Relaxed structures from a DFT study of ZrCl4 adsorbed on a free sheet of graphene

They can include metastable forms and reference structures, such as a clean host or a free molecule. Learned potentials proposed many of the starting structures, and made any amorphous part.

A slab (C50Cl4Zr), relaxed in r2SCAN+rVV10 with the first atom held:
55
Lattice="12.2736 0 0 -6.1368 10.6293 0 0 0 21" pbc="T T F"
C 0 0 5.001
C 2.455 0 5.007
C 4.91 0 5.002
C 7.364 -0.001 4.987
C 9.819 -0.001 4.988
C 0 1.417 4.996
C 2.455 1.417 5.005
C 4.91 1.417 4.998
C 7.363 1.417 4.992
C 9.82 1.417 4.991
C -1.227 2.126 4.987
C 1.227 2.126 5.001
C 3.682 2.126 5.002
C 6.136 2.126 4.989
C 8.592 2.126 4.997
C -1.227 3.543 4.986
C 1.227 3.543 5
C 3.682 3.543 5
C 6.137 3.543 4.986
C 8.592 3.544 4.992
C -2.454 4.252 4.99
C 0 4.252 4.995
C 2.455 4.252 5.003
C 4.91 4.252 4.995
C 7.364 4.252 4.987
C -2.454 5.669 4.998
C 0 5.669 5.001
C 2.455 5.669 5.003
C 4.91 5.669 5
C 7.364 5.669 4.997
C -3.682 6.377 5.002
C -1.227 6.378 5.002
C 1.227 6.378 5.003
C 3.682 6.378 5.003
C 6.137 6.377 5.001
C -3.682 7.795 5.008
C -1.227 7.795 5.005
C 1.228 7.795 5
C 3.682 7.795 5
C 6.137 7.795 5.004
C -4.909 8.503 5.007
C -2.455 8.503 5.008
C 0 8.503 5.001
C 2.455 8.504 4.995
C 4.909 8.503 5.001
C -4.909 9.921 5.007
C -2.454 9.921 5.008
C 0 9.921 4.996
C 2.455 9.921 4.985
C 4.91 9.92 4.997
Cl -1.706 3.087 8.348
Cl 6.748 3.353 8.347
Cl 2.289 10.541 8.347
Zr 8.581 2.117 9.069
Cl 8.579 2.117 11.391

A slab (C50Cl4Zr), relaxed in r2SCAN+rVV10 with the first atom held:
55
Lattice="12.2736 0 0 -6.1368 10.6293 0 0 0 21" pbc="T T F"
C 0 0 5.001
C 2.455 0 5.015
C 4.909 0 5.022
C 7.364 0 5.016
C 9.819 0 5.002
C 0 1.417 5.001
C 2.455 1.417 5.016
C 4.91 1.417 5.022
C 7.364 1.417 5.012
C 9.819 1.417 4.995
C -1.227 2.126 4.996
C 1.227 2.126 5.01
C 3.682 2.126 5.021
C 6.137 2.126 5.017
C 8.591 2.126 5.002
C -1.226 3.543 5.005
C 1.227 3.543 5.01
C 3.682 3.543 5.019
C 6.137 3.543 5.013
C 8.591 3.543 5.007
C -2.455 4.252 5.012
C 0 4.252 5.002
C 2.455 4.252 5.016
C 4.909 4.252 5.017
C 7.364 4.252 5.004
C -2.455 5.67 5.008
C 0 5.669 5.001
C 2.455 5.669 5.015
C 4.91 5.669 5.014
C 7.364 5.669 5
C -3.682 6.378 5.003
C -1.227 6.378 5.004
C 1.227 6.378 5.01
C 3.682 6.378 5.016
C 6.137 6.378 5.007
C -3.682 7.795 5.009
C -1.227 7.795 5.012
C 1.227 7.795 5.015
C 3.682 7.795 5.014
C 6.137 7.795 5.009
C -4.91 8.504 5.009
C -2.455 8.503 5.015
C 0 8.504 5.017
C 2.455 8.504 5.015
C 4.909 8.504 5.01
C -4.909 9.921 5.008
C -2.455 9.921 5.019
C 0 9.921 5.02
C 2.455 9.921 5.012
C 4.91 9.921 5.004
Cl 9.884 2.052 8.358
Cl 7.869 5.311 8.363
Cl -0.578 5.424 8.362
Zr -2.458 4.261 9.083
Cl -2.456 4.261 11.404

A slab (C50Cl4Zr), relaxed in r2SCAN+rVV10 with the first atom held:
55
Lattice="12.2736 0 0 -6.1368 10.6293 0 0 0 21" pbc="T T F"
C 0 0 5.001
C 2.455 0 5.002
C 4.91 0 4.986
C 7.364 0 4.966
C 9.819 0 4.967
C 0 1.417 5.001
C 2.455 1.417 5.002
C 4.91 1.417 4.988
C 7.364 1.417 4.976
C 9.819 1.417 4.98
C -1.228 2.126 4.992
C 1.227 2.126 5.002
C 3.682 2.126 4.994
C 6.137 2.126 4.982
C 8.592 2.126 4.979
C -1.227 3.543 4.992
C 1.227 3.543 4.994
C 3.682 3.543 4.988
C 6.137 3.543 4.983
C 8.591 3.543 4.985
C -2.455 4.252 4.987
C 0 4.252 4.991
C 2.455 4.252 4.986
C 4.909 4.252 4.982
C 7.364 4.252 4.984
C -2.455 5.669 4.987
C 0 5.669 4.982
C 2.455 5.669 4.974
C 4.909 5.669 4.975
C 7.364 5.669 4.984
C -3.682 6.378 4.987
C -1.227 6.378 4.984
C 1.227 6.378 4.972
C 3.682 6.377 4.966
C 6.137 6.378 4.977
C -3.682 7.795 4.991
C -1.227 7.795 4.982
C 1.227 7.795 4.962
C 3.682 7.795 4.957
C 6.137 7.795 4.977
C -4.91 8.503 4.992
C -2.455 8.503 4.99
C 0 8.503 4.971
C 2.455 8.503 4.952
C 4.91 8.504 4.966
C -4.91 9.921 5.002
C -2.455 9.921 4.994
C 0 9.921 4.973
C 2.455 9.921 4.956
C 4.91 9.921 4.977
Cl 4.909 7.317 8.344
Cl 1.56 9.156 8.334
Cl 10.962 0.51 8.359
Zr 3.762 9.201 9.081
Cl 3.749 9.192 11.402

A slab (C50Cl4Zr), relaxed in r2SCAN+rVV10 with the first atom held:
55
Lattice="12.2736 0 0 -6.1368 10.6293 0 0 0 21" pbc="T T F"
C 0 0 5.001
C 2.455 0 5
C 4.909 0 4.998
C 7.364 0.001 4.998
C 9.819 0 5.001
C 0 1.417 5.004
C 2.455 1.417 4.998
C 4.91 1.417 4.987
C 7.364 1.418 4.987
C 9.819 1.417 5
C -1.227 2.126 5.002
C 1.227 2.126 5.001
C 3.682 2.126 4.988
C 6.137 2.126 4.976
C 8.591 2.126 4.989
C -1.227 3.543 5
C 1.228 3.543 4.998
C 3.682 3.543 4.977
C 6.137 3.543 4.963
C 8.592 3.543 4.98
C -2.455 4.252 4.991
C 0 4.252 5.001
C 2.455 4.252 4.987
C 4.909 4.252 4.962
C 7.364 4.252 4.964
C -2.455 5.669 4.989
C 0 5.669 5.001
C 2.455 5.669 4.988
C 4.909 5.669 4.963
C 7.364 5.669 4.962
C -3.682 6.378 4.977
C -1.227 6.378 4.999
C 1.227 6.378 4.999
C 3.682 6.378 4.979
C 6.137 6.378 4.962
C -3.682 7.795 4.988
C -1.227 7.795 5.001
C 1.227 7.795 5.001
C 3.682 7.795 4.989
C 6.137 7.795 4.979
C -4.91 8.503 4.989
C -2.455 8.504 4.998
C 0 8.504 5.003
C 2.455 8.504 4.999
C 4.909 8.504 4.989
C -4.909 9.921 4.999
C -2.455 9.921 5
C 0 9.921 5
C 2.455 9.921 5.001
C 4.909 9.921 4.999
Cl 7.123 2.86 8.347
Cl 3.891 4.902 8.344
Cl 7.272 6.681 8.352
Zr 6.095 4.813 9.082
Cl 6.086 4.809 11.403
